Relaxed structures from a DFT study of gaseous Ge(SiH3)4; name: tetrakis(silyl)germane

They can include metastable forms and fragments. An ion may have rearranged or come apart. Learned potentials proposed many of the starting structures.

The neutral form of Ge(SiH3)4 (1 Ge, 12 H and 4 Si atoms, singlet), relaxed in ωB97X-D3(BJ):
17
pbc="F F F"
Ge 0 0 0
Si -0.531 -2.254 0.435
H 0.199 -3.144 -0.507
H -1.992 -2.479 0.267
H -0.149 -2.614 1.826
Si -1.176 1.388 1.499
H -0.853 2.816 1.239
H -0.804 1.061 2.901
H -2.641 1.192 1.335
Si 2.317 0.329 0.279
H 3.074 -0.542 -0.659
H 2.719 -0.005 1.671
H 2.671 1.747 0.006
Si -0.609 0.539 -2.211
H 0.127 -0.327 -3.171
H -0.283 1.96 -2.504
H -2.069 0.333 -2.405

The cation of Ge(SiH3)4 (1 Ge, 12 H and 4 Si atoms, charge +1, doublet), relaxed in ωB97X-D3(BJ):
17
pbc="F F F"
Ge 0.284 -0.299 0.099
Si -0.492 -2.535 0.324
H -0.006 -3.251 -0.878
H -1.97 -2.46 0.37
H 0.091 -3.069 1.574
Si -1.136 1.447 1.105
H -0.393 2.713 0.963
H -1.125 0.885 2.481
H -2.485 1.466 0.505
Si 2.533 0.413 0.389
H 3.394 -0.567 -0.309
H 2.764 0.426 1.851
H 2.617 1.768 -0.2
Si -0.913 0.68 -1.821
H 0.049 0.221 -2.856
H -0.987 2.152 -1.721
H -2.226 0.01 -1.876

The anion of Ge(SiH3)4 (1 Ge, 12 H and 4 Si atoms, charge -1, doublet), relaxed in ωB97X-D3(BJ):
17
pbc="F F F"
Ge 0.379 -0.403 0.152
Si -1.13 -2.387 0.489
H -0.745 -3.434 -0.517
H -2.644 -2.383 0.444
H -0.808 -3.006 1.819
Si -0.939 1.099 1.425
H -0.321 2.456 1.579
H -1.192 0.613 2.82
H -2.3 1.348 0.848
Si 2.54 0.894 0.068
H 3.528 0.099 -0.737
H 3.112 0.91 1.458
H 2.738 2.317 -0.416
Si -0.41 0.332 -1.959
H 0.555 0.051 -3.071
H -0.664 1.807 -2.029
H -1.698 -0.312 -2.374
